Relaxed structures from a DFT study of gaseous SiCpF2; name: (cyclopentadienyl)difluorosilicon

They can include metastable forms and fragments. An ion may have rearranged or come apart. Learned potentials proposed many of the starting structures.

The neutral form of SiCpF2 (5 C, 2 F, 5 H and 1 Si atoms, doublet), relaxed in ωB97X-D3(BJ):
13
pbc="F F F"
Si -1.927 -0.253 -0.252
C 1.507 -0.309 -0.807
C 0.523 0.61 -0.989
C -0.33 0.64 0.237
C 0.36 -0.286 1.184
C 1.406 -0.864 0.538
H 2.26 -0.595 -1.545
H 0.33 1.202 -1.885
H -0.635 1.628 0.621
H 0.023 -0.483 2.203
H 2.072 -1.624 0.952
F -2.716 0.674 -1.298
F -2.873 -0.338 1.041

The cation of SiCpF2 (5 C, 2 F, 5 H and 1 Si atoms, charge +1, singlet), relaxed in ωB97X-D3(BJ):
13
pbc="F F F"
Si -1.546 0.159 -0.188
C -0.154 0.249 1.091
C 0.084 1.116 -0.151
C 0.98 0.354 -0.971
C 1.296 -0.859 -0.35
C 0.627 -0.933 0.877
H -0.459 0.65 2.064
H -0.026 2.206 -0.162
H 1.296 0.657 -1.974
H 1.917 -1.646 -0.78
H 0.626 -1.796 1.55
F -2.871 0.919 0.097
F -1.771 -1.076 -1.103

The anion of SiCpF2 (5 C, 2 F, 5 H and 1 Si atoms, charge -1, singlet), relaxed in ωB97X-D3(BJ):
13
pbc="F F F"
Si 0.072 1.543 -1.229
C 0.472 0.396 0.524
C 0.985 -0.798 -0.117
C -0.055 -1.704 -0.24
C -1.222 -1.148 0.389
C -0.896 0.098 0.897
H 1.099 1.13 1.039
H 1.996 -0.906 -0.518
H -0.013 -2.662 -0.767
H -2.21 -1.616 0.418
H -1.571 0.792 1.404
F -0.343 2.917 -0.356
F 1.686 1.958 -1.445
